Relaxed structures: R-3c IrF3(01-12) on R-3c RhF3(01-12)

1 cell of IrF3(01-12) on 1 of RhF3(01-12), with [2-1-10] along [2-1-10]; the film is strained by −0.6% and −1.0% in the plane and +0.4% along its normal. The learned potential PET-MAD placed the film on the substrate, for up to three pairs of terminations. DFT then relaxed up to 6 Å on each side of the interface, with the rest of the substrate held and the rest of the film rigid, and the same atoms of each slab alone.

The interface (78 F, 12 Ir and 14 Rh atoms), relaxed in r2SCAN+rVV10:
104
Lattice="4.8371 0 0 0 5.3081 0 0 0 60.48" pbc="T T F"
F 3.963 2.93 7
F 0.718 1.021 8.029
F 1.485 3.679 8.04
Rh 2.314 0.04 8.695
Rh 4.74 2.705 8.692
F 3.14 1.742 9.314
F 3.956 4.407 9.301
F 0.8 2.485 10.498
F 1.562 5.141 10.499
F 4.045 0.551 11.663
F 3.219 3.203 11.667
Rh 0.004 2.254 12.28
Rh 2.422 4.909 12.274
F 1.627 1.304 12.894
F 0.791 3.958 12.894
F 4.001 2.025 14.059
F 3.254 4.679 14.059
F 0.791 0.093 15.225
F 1.627 2.747 15.225
Rh 0 1.8 15.841
Rh 2.419 4.454 15.841
F 3.21 0.854 16.456
F 4.046 3.508 16.456
F 0.836 1.575 17.622
F 1.583 4.229 17.622
F 3.21 2.296 18.788
F 4.046 4.951 18.788
Rh 0 1.35 19.403
Rh 2.419 4.004 19.403
F 1.627 0.404 20.018
F 0.791 3.058 20.018
F 4.001 1.125 21.184
F 3.254 3.779 21.184
F 1.627 1.846 22.35
F 0.791 4.5 22.35
Rh 0 0.9 22.965
Rh 2.419 3.554 22.965
F 4.046 2.608 23.581
F 3.21 5.262 23.581
F 0.836 0.675 24.747
F 1.583 3.329 24.747
F 3.21 1.396 25.912
F 4.046 4.05 25.912
Rh 0.001 0.448 26.525
Rh 2.419 3.102 26.525
F 0.796 2.152 27.138
F 1.624 4.807 27.138
F 4.012 0.216 28.311
F 3.25 2.87 28.309
F 1.631 0.936 29.482
F 0.8 3.589 29.485
Rh 2.425 2.641 30.094
Rh 0.007 5.295 30.093
F 4.045 1.687 30.714
F 3.226 4.34 30.715
F 1.596 2.418 31.893
F 0.843 5.071 31.89
F 3.194 0.419 33.041
F 4.087 3.074 33.04
Ir 2.434 2.154 33.684
Ir 0.012 4.808 33.683
F 0.782 1.229 34.335
F 1.665 3.884 34.334
F 3.276 1.89 35.492
F 4.012 4.543 35.494
F 0.784 2.599 36.649
F 1.669 5.253 36.651
Ir 2.434 1.675 37.302
Ir 0.019 4.33 37.302
F 4.087 0.752 37.958
F 3.203 3.406 37.952
F 1.58 1.462 39.109
F 0.873 4.116 39.11
F 4.088 2.169 40.262
F 3.204 4.822 40.261
Ir 2.437 1.244 40.912
Ir 0.017 3.898 40.913
F 0.784 0.321 41.559
F 1.668 2.975 41.565
F 3.291 1.031 42.717
F 3.999 3.685 42.717
F 0.786 1.737 43.868
F 1.669 4.392 43.869
Ir 2.436 0.813 44.52
Ir 0.018 3.467 44.519
F 3.203 2.544 45.166
F 4.087 5.198 45.172
F 1.58 0.6 46.324
F 0.873 3.254 46.324
F 4.088 1.307 47.476
F 3.204 3.96 47.475
Ir 2.43 0.377 48.138
Ir 0.016 3.033 48.132
F 1.662 2.107 48.792
F 0.783 4.757 48.79
F 3.296 0.139 49.947
F 4.03 2.806 49.94
F 0.852 0.811 51.117
F 1.745 3.468 51.118
Ir 0.1 2.542 51.764
Ir 2.532 5.207 51.767
F 3.323 1.606 52.457
F 4.163 4.261 52.48
F 0.925 2.223 53.458

The strained slab of R-3c IrF3(01-12) alone (36 F and 12 Ir atoms), relaxed in r2SCAN+rVV10:
48
Lattice="4.8371 0 0 0 5.3081 0 0 0 34.56" pbc="T T F"
F 1.498 2.438 6.554
F 3.134 0.408 7.535
F 3.93 3.074 7.54
Ir 2.335 2.109 8.243
Ir 4.745 4.754 8.24
F 0.715 1.155 8.927
F 1.558 3.823 8.913
F 3.271 1.847 10.064
F 3.989 4.526 10.068
F 0.788 2.565 11.216
F 1.678 5.214 11.218
Ir 2.441 1.639 11.863
Ir 0.026 4.297 11.86
F 4.09 0.715 12.519
F 3.206 3.369 12.513
F 1.583 1.425 13.671
F 0.876 4.08 13.671
F 4.091 2.132 14.823
F 3.207 4.786 14.822
Ir 2.439 1.208 15.473
Ir 0.02 3.862 15.474
F 0.787 0.284 16.12
F 1.671 2.938 16.126
F 3.294 0.995 17.278
F 4.002 3.648 17.278
F 0.789 1.701 18.429
F 1.672 4.355 18.43
Ir 2.439 0.777 19.081
Ir 0.021 3.431 19.081
F 3.206 2.507 19.727
F 4.09 5.162 19.733
F 1.583 0.563 20.885
F 0.876 3.218 20.885
F 4.091 1.27 22.037
F 3.207 3.924 22.036
Ir 2.433 0.341 22.699
Ir 0.019 2.996 22.693
F 1.665 2.07 23.353
F 0.786 4.721 23.351
F 3.299 0.102 24.508
F 4.033 2.77 24.501
F 0.855 0.775 25.679
F 1.748 3.432 25.679
Ir 0.103 2.506 26.325
Ir 2.535 5.171 26.328
F 3.326 1.569 27.018
F 4.165 4.224 27.041
F 0.928 2.186 28.02
